Relaxed surfaces of K3SbO (P-1)

Miller indices refer to the conventional cell with roughly a = 5.9 Å, b = 10.3 Å, c = 14.6 Å, alpha = 90.3°, beta = 90.3°, gamma = 89.7°. A slab's termination, or an adsorbate's site, needn't be the most stable one. Unless it was free, the lattice is the bulk crystal's, which may come from another functional.

A (001) slab (18 K, 6 O and 6 Sb atoms), relaxed in r2SCAN+rVV10:
30
Lattice="5.9039 0 0 -0.0587 10.2231 0 0 0 29.2474" pbc="T T F"
K 4.563 7.99 8.064
K 4.53 1.507 8.244
K 1.593 5.588 8.162
Sb 1.652 9.516 9.509
Sb 4.533 4.689 9.891
K 1.57 2.67 10.689
K 4.744 8.159 11.333
K 1.652 6.418 11.559
K 4.662 1.226 11.974
O 0.756 2.237 13.242
K 5.111 4.581 13.43
O 0.172 7.095 13.576
O 4.401 9.517 13.626
K 1.587 9.797 13.615
Sb 1.976 3.002 14.531
Sb 4.767 7.969 14.717
K 5.156 1.174 15.632
O 2.342 1.455 15.621
O 0.666 3.876 15.672
K 1.632 6.39 15.818
O 0.083 8.734 16.006
K 2.081 9.745 17.274
K 5.09 4.553 17.689
K 1.999 2.812 17.915
K 5.173 8.301 18.559
Sb 2.21 6.282 19.356
Sb 5.091 1.455 19.738
K 2.213 9.464 21.003
K 5.15 5.384 21.085
K 2.18 2.981 21.183
